Relaxed structures from a DFT study of an adlayer of CH3O on Ni-terminated δ-Ni2Si(100) (axes b < a < c)

They can include metastable forms and reference structures, such as a clean host or a free molecule. Learned potentials proposed many of the starting structures, and made any amorphous part.

A slab (C8H24Ni48O8Si24), relaxed in rev-vdW-DF2 with the first 32 atoms held:
112
Lattice="10.2355 0 0 -0.551 10.2207 0 0 0 25" pbc="T T F"
Ni 0.311 1.679 6
Ni 7.85 4.234 6
Ni 5.154 6.789 6
Ni 2.457 9.344 6
Ni 4.737 0.949 6.646
Ni 2.041 3.504 6.646
Ni 9.58 6.059 6.646
Ni 6.883 8.614 6.646
Si 9.008 0.055 6.872
Si 6.311 2.61 6.872
Si 3.615 5.165 6.872
Si 0.918 7.72 6.872
Si 2.542 1.332 7.232
Si -0.155 3.887 7.232
Si 7.384 6.443 7.232
Si 4.687 8.998 7.232
Ni 8.507 2.226 7.459
Ni 5.81 4.782 7.459
Ni 3.114 7.337 7.459
Ni 0.417 9.892 7.459
Ni 6.777 0.401 8.104
Ni 4.081 2.956 8.104
Ni 1.384 5.511 8.104
Ni 8.923 8.067 8.104
Ni 0.762 2.154 8.508
Ni 8.3 4.709 8.508
Ni 5.604 7.264 8.508
Ni 2.907 9.819 8.508
Ni 9.268 0.329 9.154
Ni 6.571 2.884 9.154
Ni 3.874 5.439 9.154
Ni 1.178 7.994 9.154
Si 4.996 1.215 9.279
Si 9.838 6.325 9.28
Si 2.297 3.773 9.419
Si 7.139 8.884 9.421
Si 8.749 2.445 9.785
Si 6.002 5.045 9.792
Si 3.356 7.555 9.784
Si 0.608 10.154 9.791
Ni 2.797 1.574 9.901
Ni 0.08 4.141 9.912
Ni 7.639 6.685 9.902
Ni 4.922 9.252 9.912
Ni 7.219 0.768 10.636
Ni 4.448 3.401 10.58
Ni 1.826 5.876 10.635
Ni 9.289 8.512 10.581
Ni 0.482 1.842 10.976
Ni 7.859 4.308 10.989
Ni 5.324 6.955 10.977
Ni 2.465 9.418 10.986
Ni 4.708 0.887 11.493
Ni 9.55 5.996 11.494
Ni 2.09 3.524 11.74
Ni 6.929 8.638 11.744
Si 6.338 2.675 11.8
Si 0.943 7.784 11.798
Ni 8.555 2.111 12.124
Ni 3.161 7.22 12.12
Ni 5.621 4.817 12.219
Ni 0.229 9.925 12.22
Si 2.578 1.361 12.303
Si -0.077 3.954 12.298
Si 7.418 6.473 12.302
Si 4.759 9.066 12.299
Si 3.413 5.015 12.789
Si 8.256 10.125 12.792
Ni 4.277 2.777 13.006
Ni 9.118 7.887 13.007
Ni 6.487 0.763 13.141
Ni 1.093 5.873 13.142
O 1.948 0.532 13.696
O 9.533 3.116 13.671
O 6.782 5.65 13.699
O 4.119 8.238 13.67
O 8.164 0.316 14.389
O 5.134 1.612 14.39
O 2.77 5.424 14.387
O -0.265 6.712 14.386
H 7.898 3.985 14.623
H 2.405 8.906 14.638
H 5.835 7.205 14.736
H 0.99 2.059 14.761
C 3.466 8.737 14.85
C 1.516 1.111 14.934
C 8.898 3.607 14.863
C 6.335 6.246 14.926
H 3.054 3.499 15.155
H 7.903 8.617 15.168
H 3.928 9.69 15.152
H 9.497 4.429 15.284
H 0.831 0.398 15.417
H 6.054 3.219 15.387
H 5.625 5.551 15.397
C 2.712 4.498 15.478
H 0.555 8.32 15.465
C 7.551 9.614 15.484
H 2.399 1.268 15.574
C 5.635 2.214 15.572
H 8.831 2.763 15.563
H 7.209 6.387 15.583
C 0.203 7.281 15.596
H 3.576 7.97 15.632
H 1.677 4.421 15.846
H 6.512 9.531 15.84
H 6.428 1.595 16.028
H 1.038 6.693 16.017
H 4.815 2.319 16.31
H 3.361 4.86 16.293
H 9.618 7.294 16.34
H 8.189 9.985 16.303

A slab (C8H24Ni48O8Si24), relaxed in rev-vdW-DF2 with the first 32 atoms held:
112
Lattice="10.2355 0 0 -0.551 10.2207 0 0 0 25" pbc="T T F"
Ni 0.311 1.679 6
Ni 7.85 4.234 6
Ni 5.154 6.789 6
Ni 2.457 9.344 6
Ni 4.737 0.949 6.646
Ni 2.041 3.504 6.646
Ni 9.58 6.059 6.646
Ni 6.883 8.614 6.646
Si 9.008 0.055 6.872
Si 6.311 2.61 6.872
Si 3.615 5.165 6.872
Si 0.918 7.72 6.872
Si 2.542 1.332 7.232
Si -0.155 3.887 7.232
Si 7.384 6.443 7.232
Si 4.687 8.998 7.232
Ni 8.507 2.226 7.459
Ni 5.81 4.782 7.459
Ni 3.114 7.337 7.459
Ni 0.417 9.892 7.459
Ni 6.777 0.401 8.104
Ni 4.081 2.956 8.104
Ni 1.384 5.511 8.104
Ni 8.923 8.067 8.104
Ni 0.762 2.154 8.508
Ni 8.3 4.709 8.508
Ni 5.604 7.264 8.508
Ni 2.907 9.819 8.508
Ni 9.268 0.329 9.154
Ni 6.571 2.884 9.154
Ni 3.874 5.439 9.154
Ni 1.178 7.994 9.154
Si 4.99 1.214 9.248
Si 9.84 6.332 9.308
Si 2.295 3.777 9.426
Si 7.14 8.884 9.428
Si 8.752 2.441 9.8
Si 6.012 5.04 9.796
Si 3.362 7.549 9.78
Si 0.609 10.153 9.784
Ni 2.78 1.581 9.893
Ni 0.074 4.155 9.916
Ni 7.641 6.686 9.91
Ni 4.921 9.25 9.902
Ni 7.209 0.792 10.598
Ni 4.453 3.402 10.579
Ni 1.82 5.885 10.61
Ni 9.27 8.521 10.608
Ni 0.462 1.865 10.986
Ni 7.899 4.293 10.997
Ni 5.33 6.948 10.986
Ni 2.477 9.385 10.975
Ni 4.667 0.877 11.431
Ni 9.56 6.032 11.55
Si 6.363 2.665 11.797
Ni 2.101 3.535 11.752
Si 0.941 7.752 11.813
Ni 6.912 8.653 11.756
Ni 3.159 7.202 12.119
Ni 0.258 9.925 12.136
Ni 8.543 2.095 12.227
Ni 5.663 4.801 12.215
Si 2.585 1.368 12.296
Si -0.082 3.931 12.304
Si 7.421 6.478 12.297
Si 4.735 9.055 12.303
Si 3.477 4.994 12.778
Si 8.266 10.136 12.772
Ni 6.51 0.685 13.015
Ni 4.338 2.722 12.99
Ni 1.188 5.756 13.125
Ni 9.126 7.877 13.118
O 1.955 0.514 13.664
O 9.57 3.127 13.721
O 6.83 5.644 13.708
O 4.075 8.224 13.667
O 5.238 1.53 14.347
O -0.133 6.638 14.349
O 2.872 5.386 14.394
O 8.646 9.542 14.39
H 5.728 7.13 14.696
H 2.343 8.801 14.664
H 1.048 2.022 14.798
H 8.148 4.251 14.755
C 3.421 8.727 14.846
C 1.582 1.071 14.933
C 9.05 3.658 14.948
C 6.36 6.259 14.918
H 3.066 3.432 15.116
H 6.689 9.431 15.142
H 3.822 9.723 15.089
H 6.33 3.103 15.209
H 0.921 0.349 15.431
H 9.81 4.301 15.416
H 2.496 1.222 15.528
C 5.765 2.194 15.483
C 2.853 4.454 15.478
H 5.773 5.507 15.466
H 7.232 6.558 15.521
C 7.732 9.554 15.488
H 8.82 2.804 15.601
C 0.253 7.122 15.622
H 3.614 8.009 15.659
H 0.275 8.226 15.653
H 1.258 6.759 15.9
H 8.372 0.292 16.025
H 6.439 1.524 16.048
H 1.862 4.466 15.958
H 4.942 2.493 16.161
H 3.616 4.744 16.219
H 7.99 8.733 16.174
H 9.769 6.773 16.391

A slab (C9H27Ni48O9Si24), relaxed in rev-vdW-DF2 with the first 32 atoms held:
117
Lattice="10.2355 0 0 -0.551 10.2207 0 0 0 25" pbc="T T F"
Ni 0.311 1.679 6
Ni 7.85 4.234 6
Ni 5.154 6.789 6
Ni 2.457 9.344 6
Ni 4.737 0.949 6.646
Ni 2.041 3.504 6.646
Ni 9.58 6.059 6.646
Ni 6.883 8.614 6.646
Si 9.008 0.055 6.872
Si 6.311 2.61 6.872
Si 3.615 5.165 6.872
Si 0.918 7.72 6.872
Si 2.542 1.332 7.232
Si -0.155 3.887 7.232
Si 7.384 6.443 7.232
Si 4.687 8.998 7.232
Ni 8.507 2.226 7.459
Ni 5.81 4.782 7.459
Ni 3.114 7.337 7.459
Ni 0.417 9.892 7.459
Ni 6.777 0.401 8.104
Ni 4.081 2.956 8.104
Ni 1.384 5.511 8.104
Ni 8.923 8.067 8.104
Ni 0.762 2.154 8.508
Ni 8.3 4.709 8.508
Ni 5.604 7.264 8.508
Ni 2.907 9.819 8.508
Ni 9.268 0.329 9.154
Ni 6.571 2.884 9.154
Ni 3.874 5.439 9.154
Ni 1.178 7.994 9.154
Si 4.998 1.216 9.276
Si 9.838 6.335 9.333
Si 2.294 3.779 9.421
Si 7.138 8.878 9.402
Si 8.769 2.444 9.757
Si 6.02 5.042 9.77
Si 3.342 7.552 9.8
Si 0.607 10.143 9.809
Ni 2.801 1.575 9.889
Ni 0.083 4.159 9.927
Ni 7.632 6.683 9.93
Ni 4.907 9.253 9.911
Ni 7.202 0.766 10.591
Ni 4.43 3.421 10.616
Ni 1.777 5.923 10.611
Ni 9.297 8.483 10.605
Ni 0.511 1.868 10.96
Ni 7.943 4.274 10.963
Ni 5.291 6.948 10.976
Ni 2.443 9.377 11.032
Ni 4.689 0.898 11.501
Ni 9.558 6.033 11.576
Si 6.362 2.634 11.73
Ni 2.111 3.53 11.735
Ni 6.87 8.679 11.709
Si 0.918 7.757 12.003
Ni 8.579 2.047 12.074
Ni 5.748 4.801 12.093
Ni 3.146 7.185 12.189
Ni 0.196 9.966 12.214
Si 2.57 1.349 12.261
Si -0.091 3.948 12.34
Si 7.452 6.553 12.303
Si 4.699 9.028 12.295
Si 3.543 4.99 12.713
Si 8.196 10.112 12.842
Ni 6.469 0.732 13.113
Ni 4.383 2.687 13.103
Ni 1.299 5.63 13.057
Ni 9.068 8.006 13.055
O 9.412 3.06 13.637
O 6.815 5.673 13.622
O 1.915 0.681 13.714
O 4.152 8.184 13.708
O 4.093 4.396 14.263
O 8.065 0.357 14.397
O 5.028 1.315 14.362
H 7.493 3.349 14.388
H 2.818 9.513 14.63
H 1.648 2.533 14.658
C 8.536 3.51 14.689
C 1.5 1.46 14.852
H 8.697 4.575 14.883
O 1.385 5.855 14.86
C 6.471 6.154 14.933
H 5.542 6.737 14.891
O 9.182 7.72 14.874
C 3.416 8.626 14.868
H 0.435 1.275 15.045
H 0.828 8.593 15.106
H 2.77 7.791 15.174
H 7.307 6.762 15.304
H 6.079 9.45 15.409
H 7.751 8.84 15.533
C 7.131 9.745 15.515
H 8.762 2.912 15.585
C 3.735 4.588 15.636
H 6.335 5.274 15.576
C -0.124 8.447 15.635
H 2.102 1.145 15.719
C 5.259 1.699 15.705
H 4.133 8.861 15.671
H 6.018 2.499 15.802
H 3.47 5.637 15.806
H 2.877 3.958 15.904
H 0.601 4.218 15.899
C 0.691 5.322 15.942
H 9.724 9.451 15.909
H 9.908 5.748 16.018
H 4.318 2.054 16.154
H 5.602 0.835 16.297
H 4.598 4.308 16.256
H 7.809 0.117 16.433
H 0.084 7.909 16.58
H 1.229 5.569 16.883

A slab (C9H27Ni48O9Si24), relaxed in rev-vdW-DF2 with the first 32 atoms held:
117
Lattice="10.2355 0 0 -0.551 10.2207 0 0 0 25" pbc="T T F"
Ni 0.311 1.679 6
Ni 7.85 4.234 6
Ni 5.154 6.789 6
Ni 2.457 9.344 6
Ni 4.737 0.949 6.646
Ni 2.041 3.504 6.646
Ni 9.58 6.059 6.646
Ni 6.883 8.614 6.646
Si 9.008 0.055 6.872
Si 6.311 2.61 6.872
Si 3.615 5.165 6.872
Si 0.918 7.72 6.872
Si 2.542 1.332 7.232
Si -0.155 3.887 7.232
Si 7.384 6.443 7.232
Si 4.687 8.998 7.232
Ni 8.507 2.226 7.459
Ni 5.81 4.782 7.459
Ni 3.114 7.337 7.459
Ni 0.417 9.892 7.459
Ni 6.777 0.401 8.104
Ni 4.081 2.956 8.104
Ni 1.384 5.511 8.104
Ni 8.923 8.067 8.104
Ni 0.762 2.154 8.508
Ni 8.3 4.709 8.508
Ni 5.604 7.264 8.508
Ni 2.907 9.819 8.508
Ni 9.268 0.329 9.154
Ni 6.571 2.884 9.154
Ni 3.874 5.439 9.154
Ni 1.178 7.994 9.154
Si 5.002 1.213 9.262
Si 9.835 6.327 9.292
Si 7.135 8.887 9.383
Si 2.287 3.77 9.453
Si 8.769 2.465 9.775
Si 5.996 5.056 9.786
Si 3.356 7.538 9.793
Si 0.622 10.171 9.791
Ni 2.808 1.561 9.884
Ni 7.629 6.703 9.881
Ni 4.932 9.269 9.9
Ni 0.058 4.161 9.951
Ni 4.475 3.319 10.532
Ni 7.276 0.777 10.644
Ni 9.282 8.518 10.551
Ni 1.788 5.851 10.697
Ni 0.572 1.917 10.998
Ni 7.811 4.353 11.008
Ni 5.316 6.994 10.973
Ni 2.538 9.386 10.988
Ni 4.759 0.888 11.491
Ni 9.46 6.049 11.513
Si 0.976 7.848 11.704
Ni 6.965 8.655 11.699
Si 6.378 2.661 11.762
Ni 2.304 3.48 11.808
Ni 8.628 2.183 12.075
Ni 5.568 4.837 12.086
Ni 3.154 7.101 12.208
Ni 0.298 9.979 12.153
Si 2.651 1.294 12.291
Si 0.15 4.125 12.297
Si 4.769 9.01 12.277
Si 7.285 6.455 12.389
Si 8.332 10.175 12.675
Ni 9.164 7.99 12.94
Ni 6.513 0.675 13.12
Ni 4.441 2.655 13.084
Si 3.038 5.044 13.189
Ni 0.856 6.282 13.281
O 9.576 3.272 13.586
O 4.201 8.131 13.658
O 2.108 0.535 13.755
O 4.474 4.486 14.049
O 6.941 6.229 14.037
O 8.252 0.469 14.239
H 7.694 3.762 14.333
O 5.123 1.278 14.392
C 8.75 3.856 14.617
O 2.143 5.482 14.642
O 9.804 7.098 14.557
H 6.87 8.246 14.574
H 2.886 9.371 14.708
H 0.805 1.783 14.798
H 8.989 4.92 14.753
C 1.767 1.266 14.933
C 3.635 8.594 14.895
C 6.863 7.243 15.029
H 2.56 1.998 15.153
H 1.162 3.734 15.226
H 0.681 8.757 15.193
C 4.831 4.75 15.419
H 3.174 7.724 15.383
H 8.938 3.297 15.548
H 5.923 4.747 15.492
H 4.442 8.996 15.525
C 8.644 0.244 15.588
H 5.929 7.13 15.597
C 0.21 7.84 15.582
H 9.141 10.146 15.624
C 5.537 1.541 15.713
C 1.589 4.642 15.664
H 4.437 5.729 15.719
H 7.721 7.149 15.713
H 1.699 0.557 15.774
H 6.312 2.328 15.784
H 4.406 3.97 16.064
H 0.996 7.243 16.077
H 7.469 9.686 16.055
H 5.949 0.625 16.176
H 8.528 1.179 16.158
H 0.794 5.2 16.176
H 4.67 1.853 16.328
H 2.367 4.374 16.395
H 9.7 8.117 16.351

A slab (C9H27Ni48O9Si24), relaxed in rev-vdW-DF2 with the first 32 atoms held:
117
Lattice="10.2355 0 0 -0.551 10.2207 0 0 0 25" pbc="T T F"
Ni 0.311 1.679 6
Ni 7.85 4.234 6
Ni 5.154 6.789 6
Ni 2.457 9.344 6
Ni 4.737 0.949 6.646
Ni 2.041 3.504 6.646
Ni 9.58 6.059 6.646
Ni 6.883 8.614 6.646
Si 9.008 0.055 6.872
Si 6.311 2.61 6.872
Si 3.615 5.165 6.872
Si 0.918 7.72 6.872
Si 2.542 1.332 7.232
Si -0.155 3.887 7.232
Si 7.384 6.443 7.232
Si 4.687 8.998 7.232
Ni 8.507 2.226 7.459
Ni 5.81 4.782 7.459
Ni 3.114 7.337 7.459
Ni 0.417 9.892 7.459
Ni 6.777 0.401 8.104
Ni 4.081 2.956 8.104
Ni 1.384 5.511 8.104
Ni 8.923 8.067 8.104
Ni 0.762 2.154 8.508
Ni 8.3 4.709 8.508
Ni 5.604 7.264 8.508
Ni 2.907 9.819 8.508
Ni 9.268 0.329 9.154
Ni 6.571 2.884 9.154
Ni 3.874 5.439 9.154
Ni 1.178 7.994 9.154
Si 5.004 1.212 9.266
Si 9.836 6.329 9.289
Si 7.135 8.887 9.39
Si 2.287 3.769 9.458
Si 8.77 2.464 9.774
Si 5.996 5.056 9.784
Si 3.357 7.54 9.79
Si 0.621 10.174 9.793
Ni 2.811 1.559 9.88
Ni 0.056 4.163 9.943
Ni 7.631 6.703 9.882
Ni 4.932 9.269 9.903
Ni 4.479 3.314 10.533
Ni 7.275 0.776 10.648
Ni 9.284 8.522 10.556
Ni 1.783 5.855 10.691
Ni 0.589 1.936 10.999
Ni 7.807 4.353 11.011
Ni 5.319 6.994 10.971
Ni 2.535 9.384 10.988
Ni 4.755 0.886 11.496
Ni 9.469 6.045 11.508
Si 0.976 7.849 11.713
Ni 6.963 8.65 11.707
Si 6.379 2.663 11.768
Ni 2.323 3.503 11.818
Ni 8.636 2.181 12.071
Ni 5.545 4.839 12.081
Ni 3.162 7.099 12.199
Ni 0.289 9.984 12.156
Si 2.648 1.313 12.285
Si 0.156 4.115 12.295
Si 4.768 9.008 12.283
Si 7.292 6.444 12.372
Si 8.325 10.171 12.683
Ni 9.167 7.982 12.945
Ni 6.51 0.674 13.122
Ni 4.45 2.642 13.105
Si 3.11 5.048 13.199
Ni 0.864 6.261 13.274
O 9.592 3.264 13.588
O 2.064 0.538 13.727
O 4.189 8.136 13.666
O 6.942 6.173 14.01
O 4.489 4.446 14.115
O 8.252 0.489 14.244
O 5.116 1.259 14.404
H 7.71 3.705 14.362
O 9.783 7.018 14.541
C 8.768 3.826 14.631
O 2.191 5.519 14.621
H 0.89 1.954 14.723
H 7.276 8.121 14.669
H 2.801 9.348 14.654
H 8.979 4.897 14.761
C 1.706 1.241 14.918
C 3.571 8.602 14.877
C 6.901 7.154 15.034
H 2.597 1.766 15.297
H 0.671 8.604 15.332
H 5.867 7.297 15.38
H 3.125 7.725 15.368
H 5.95 4.697 15.547
C 4.86 4.757 15.469
H 4.343 9.046 15.523
C 8.611 0.203 15.591
H 8.983 3.27 15.558
H 2.111 3.683 15.621
C 0.125 7.696 15.641
H 9.047 9.947 15.621
H 1.39 0.502 15.67
C 5.538 1.551 15.717
C 1.787 4.724 15.743
H 4.528 5.773 15.718
H 6.342 2.309 15.763
H 0.694 4.752 15.837
H 7.531 6.824 15.878
H 7.325 9.749 16.058
H 5.913 0.635 16.212
H 8.643 1.143 16.165
H 4.39 4.041 16.155
H 0.832 7.046 16.186
H 4.684 1.917 16.319
H 9.561 7.984 16.35
H 2.239 5.14 16.659

A slab (C9H27Ni48O9Si24), relaxed in rev-vdW-DF2 with the first 32 atoms held:
117
Lattice="10.2355 0 0 -0.551 10.2207 0 0 0 25" pbc="T T F"
Ni 0.311 1.679 6
Ni 7.85 4.234 6
Ni 5.154 6.789 6
Ni 2.457 9.344 6
Ni 4.737 0.949 6.646
Ni 2.041 3.504 6.646
Ni 9.58 6.059 6.646
Ni 6.883 8.614 6.646
Si 9.008 0.055 6.872
Si 6.311 2.61 6.872
Si 3.615 5.165 6.872
Si 0.918 7.72 6.872
Si 2.542 1.332 7.232
Si -0.155 3.887 7.232
Si 7.384 6.443 7.232
Si 4.687 8.998 7.232
Ni 8.507 2.226 7.459
Ni 5.81 4.782 7.459
Ni 3.114 7.337 7.459
Ni 0.417 9.892 7.459
Ni 6.777 0.401 8.104
Ni 4.081 2.956 8.104
Ni 1.384 5.511 8.104
Ni 8.923 8.067 8.104
Ni 0.762 2.154 8.508
Ni 8.3 4.709 8.508
Ni 5.604 7.264 8.508
Ni 2.907 9.819 8.508
Ni 9.268 0.329 9.154
Ni 6.571 2.884 9.154
Ni 3.874 5.439 9.154
Ni 1.178 7.994 9.154
Si 5.003 1.212 9.264
Si 9.835 6.329 9.293
Si 7.133 8.884 9.366
Si 2.289 3.772 9.459
Si 8.768 2.459 9.787
Si 5.998 5.049 9.788
Si 3.351 7.541 9.793
Si 0.619 10.176 9.793
Ni 2.809 1.563 9.879
Ni 0.058 4.163 9.934
Ni 7.626 6.696 9.884
Ni 4.93 9.266 9.903
Ni 4.483 3.312 10.536
Ni 9.278 8.515 10.54
Ni 7.277 0.773 10.648
Ni 1.783 5.856 10.697
Ni 0.584 1.945 11
Ni 7.817 4.33 11.011
Ni 5.303 6.976 10.967
Ni 2.527 9.398 10.992
Ni 4.758 0.889 11.494
Ni 9.463 6.024 11.509
Si 0.969 7.863 11.703
Ni 6.951 8.629 11.665
Si 6.392 2.656 11.779
Ni 2.325 3.495 11.816
Ni 8.642 2.152 12.115
Ni 5.57 4.828 12.087
Ni 3.151 7.113 12.201
Ni 0.265 9.999 12.153
Si 2.646 1.298 12.286
Si 0.153 4.094 12.294
Si 4.769 9.009 12.276
Si 7.282 6.45 12.392
Si 8.289 10.142 12.677
Ni 9.154 7.968 12.907
Ni 6.519 0.695 13.121
Ni 4.45 2.652 13.092
Si 3.067 5.06 13.197
Ni 0.854 6.288 13.27
O 9.599 3.269 13.619
O 4.2 8.139 13.662
O 2.099 0.574 13.762
O 6.919 6.195 14.026
O 4.466 4.465 14.083
O 8.129 0.09 14.287
O 5.125 1.28 14.403
H 7.736 3.717 14.437
O 9.771 7.075 14.528
C 8.798 3.919 14.632
H 8.96 5.005 14.627
O 2.169 5.552 14.625
H 2.844 9.375 14.667
H 0.973 1.994 14.797
H 7.285 8.119 14.772
C 1.841 1.334 14.942
C 3.598 8.609 14.881
C 6.906 7.138 15.091
H 2.735 1.93 15.186
H 0.636 8.738 15.179
C 4.828 4.742 15.448
H 3.134 7.739 15.366
H 9.777 0.235 15.533
C 8.704 0.455 15.538
H 5.917 4.668 15.533
H 5.877 7.271 15.454
H 4.385 9.028 15.525
H 9.088 3.501 15.61
C 0.096 7.858 15.568
C 5.546 1.537 15.722
H 8.552 1.523 15.746
H 1.912 3.757 15.676
H 4.507 5.757 15.715
H 1.653 0.632 15.771
H 6.308 2.336 15.795
C 1.734 4.834 15.787
H 0.661 5.009 15.933
H 7.536 6.757 15.913
H 4.343 4.015 16.112
H 5.978 0.622 16.17
H 0.803 7.264 16.177
H 9.521 8.204 16.235
H 4.682 1.833 16.349
H 7.67 10.084 16.333
H 2.284 5.206 16.667

A slab (C10H30Ni48O10Si24), relaxed in rev-vdW-DF2 with the first 32 atoms held:
122
Lattice="10.2355 0 0 -0.551 10.2207 0 0 0 25" pbc="T T F"
Ni 0.311 1.679 6
Ni 7.85 4.234 6
Ni 5.154 6.789 6
Ni 2.457 9.344 6
Ni 4.737 0.949 6.646
Ni 2.041 3.504 6.646
Ni 9.58 6.059 6.646
Ni 6.883 8.614 6.646
Si 9.008 0.055 6.872
Si 6.311 2.61 6.872
Si 3.615 5.165 6.872
Si 0.918 7.72 6.872
Si 2.542 1.332 7.232
Si -0.155 3.887 7.232
Si 7.384 6.443 7.232
Si 4.687 8.998 7.232
Ni 8.507 2.226 7.459
Ni 5.81 4.782 7.459
Ni 3.114 7.337 7.459
Ni 0.417 9.892 7.459
Ni 6.777 0.401 8.104
Ni 4.081 2.956 8.104
Ni 1.384 5.511 8.104
Ni 8.923 8.067 8.104
Ni 0.762 2.154 8.508
Ni 8.3 4.709 8.508
Ni 5.604 7.264 8.508
Ni 2.907 9.819 8.508
Ni 9.268 0.329 9.154
Ni 6.571 2.884 9.154
Ni 3.874 5.439 9.154
Ni 1.178 7.994 9.154
Si 5.008 1.235 9.258
Si 9.85 6.346 9.258
Si 2.296 3.77 9.515
Si 7.138 8.88 9.515
Si 8.78 2.434 9.823
Si 5.984 5.067 9.827
Si 3.386 7.544 9.823
Si 0.591 10.177 9.827
Ni 2.809 1.557 9.851
Ni 0.052 4.176 9.867
Ni 7.651 6.667 9.852
Ni 4.894 9.286 9.867
Ni 7.183 0.808 10.585
Ni 4.498 3.351 10.563
Ni 1.79 5.919 10.585
Ni 9.34 8.461 10.564
Ni 0.674 2.048 11.004
Ni 7.828 4.284 10.972
Ni 5.515 7.158 11.003
Ni 2.434 9.394 10.972
Ni 4.696 0.895 11.468
Ni 9.538 6.005 11.469
Si 6.388 2.722 11.823
Si 0.994 7.832 11.824
Ni 2.426 3.746 11.904
Ni 7.267 8.856 11.904
Si 2.588 1.413 12.232
Ni 8.666 1.992 12.16
Si 0.133 4 12.22
Si 7.43 6.524 12.233
Ni 3.272 7.105 12.161
Si 4.974 9.11 12.22
Ni 5.214 4.925 12.252
Ni -0.179 10.036 12.252
Ni 6.64 0.71 13.039
Ni 1.247 5.821 13.04
Ni 4.516 2.551 13.183
Ni 9.357 7.662 13.183
O 9.462 3.369 13.525
O 4.068 8.48 13.526
O 1.727 0.737 13.588
O 6.567 5.848 13.587
Si 3.341 5.096 13.72
Si 8.184 10.207 13.72
H 7.268 3.983 14.222
H 1.873 9.094 14.227
O 5.467 1.319 14.481
O 0.074 6.429 14.482
O 3.619 3.594 14.608
C 7.187 5.013 14.591
O 8.462 8.705 14.608
C 1.797 10.126 14.592
H 3.354 0.29 14.817
H 8.19 5.401 14.821
C 9.932 3.386 14.878
C 4.544 8.492 14.877
H 0.373 2.545 15.035
H 5.222 7.651 15.028
O 8.916 0.935 15.11
H 0.203 4.343 15.053
O 3.524 6.043 15.11
H 5.051 9.449 15.054
H 2.216 2.259 15.338
H 7.067 7.366 15.344
H 9.068 3.293 15.547
H 6.546 5.041 15.484
H 3.682 8.395 15.55
H 1.161 10.159 15.488
C 5.972 1.872 15.688
H 7.067 1.968 15.662
C 2.856 3.069 15.697
C 0.579 6.984 15.687
H 1.676 7.069 15.665
C 7.703 8.181 15.7
H 5.541 2.869 15.877
H 0.158 7.987 15.87
H 2.227 3.858 16.133
H 7.071 8.969 16.134
C 9.425 0.66 16.397
H 4.596 4.82 16.436
C 4.035 5.766 16.396
H 9.438 9.937 16.438
H 5.694 1.21 16.535
H 3.537 2.68 16.469
H 0.291 6.33 16.538
H 8.388 7.798 16.472
H 10.097 1.478 16.71
H 4.712 6.581 16.707
H 8.598 0.604 17.128
H 3.211 5.714 17.13

A slab (C10H30Ni48O10Si24), relaxed in rev-vdW-DF2 with the first 32 atoms held:
122
Lattice="10.2355 0 0 -0.551 10.2207 0 0 0 25" pbc="T T F"
Ni 0.311 1.679 6
Ni 7.85 4.234 6
Ni 5.154 6.789 6
Ni 2.457 9.344 6
Ni 4.737 0.949 6.646
Ni 2.041 3.504 6.646
Ni 9.58 6.059 6.646
Ni 6.883 8.614 6.646
Si 9.008 0.055 6.872
Si 6.311 2.61 6.872
Si 3.615 5.165 6.872
Si 0.918 7.72 6.872
Si 2.542 1.332 7.232
Si -0.155 3.887 7.232
Si 7.384 6.443 7.232
Si 4.687 8.998 7.232
Ni 8.507 2.226 7.459
Ni 5.81 4.782 7.459
Ni 3.114 7.337 7.459
Ni 0.417 9.892 7.459
Ni 6.777 0.401 8.104
Ni 4.081 2.956 8.104
Ni 1.384 5.511 8.104
Ni 8.923 8.067 8.104
Ni 0.762 2.154 8.508
Ni 8.3 4.709 8.508
Ni 5.604 7.264 8.508
Ni 2.907 9.819 8.508
Ni 9.268 0.329 9.154
Ni 6.571 2.884 9.154
Ni 3.874 5.439 9.154
Ni 1.178 7.994 9.154
Si 5.008 1.235 9.258
Si 9.85 6.346 9.257
Si 2.296 3.77 9.515
Si 7.138 8.88 9.516
Si 8.78 2.434 9.823
Si 5.984 5.067 9.827
Si 3.387 7.545 9.823
Si 0.59 10.177 9.826
Ni 2.809 1.557 9.851
Ni 0.052 4.176 9.866
Ni 7.651 6.667 9.851
Ni 4.894 9.287 9.868
Ni 7.184 0.809 10.586
Ni 4.498 3.351 10.564
Ni 1.791 5.919 10.585
Ni 9.339 8.462 10.564
Ni 0.673 2.048 11.003
Ni 7.827 4.283 10.972
Ni 5.515 7.158 11.005
Ni 2.433 9.395 10.972
Ni 4.696 0.895 11.469
Ni 9.538 6.005 11.468
Si 6.387 2.722 11.824
Si 0.994 7.833 11.822
Ni 2.425 3.745 11.902
Ni 7.267 8.856 11.906
Si 2.586 1.413 12.232
Ni 8.665 1.994 12.162
Si 0.133 4 12.218
Si 7.43 6.523 12.232
Ni 3.271 7.107 12.162
Si 4.974 9.11 12.221
Ni 5.217 4.924 12.254
Ni -0.178 10.037 12.252
Ni 6.639 0.71 13.041
Ni 1.247 5.82 13.04
Ni 4.515 2.553 13.183
Ni 9.361 7.663 13.182
O 9.462 3.368 13.524
O 4.063 8.483 13.526
O 1.724 0.741 13.589
O 6.572 5.846 13.589
Si 3.342 5.096 13.72
Si 8.183 10.206 13.72
H 7.271 3.982 14.227
H 1.872 9.097 14.224
O 5.464 1.319 14.481
O 0.074 6.427 14.481
O 3.614 3.593 14.607
C 7.198 5.014 14.592
O 8.468 8.705 14.608
C 1.792 10.128 14.594
H 3.347 0.293 14.824
H 8.206 5.398 14.811
C 9.94 3.377 14.875
C 4.53 8.499 14.88
H 0.38 2.533 15.024
H 5.212 7.662 15.036
O 8.909 0.931 15.113
H 0.213 4.332 15.053
O 3.526 6.043 15.111
H 5.03 9.459 15.06
H 7.056 7.372 15.324
H 2.228 2.254 15.361
H 9.078 3.281 15.548
H 6.567 5.049 15.491
H 3.665 8.396 15.547
H 1.152 10.155 15.487
C 5.964 1.873 15.689
H 7.062 1.937 15.679
C 2.864 3.074 15.708
C 0.577 6.977 15.689
H 1.674 7.063 15.668
C 7.701 8.174 15.692
H 5.56 2.884 15.86
H 0.155 7.978 15.876
H 2.232 3.863 16.14
H 7.077 8.964 16.136
C 9.423 0.656 16.398
H 4.611 4.825 16.43
C 4.045 5.769 16.393
H 9.433 9.931 16.438
H 5.654 1.23 16.54
H 3.554 2.698 16.478
H 0.29 6.318 16.536
H 8.381 7.773 16.459
H 10.099 1.472 16.708
H 4.72 6.587 16.701
H 8.599 0.604 17.133
H 3.225 5.713 17.132
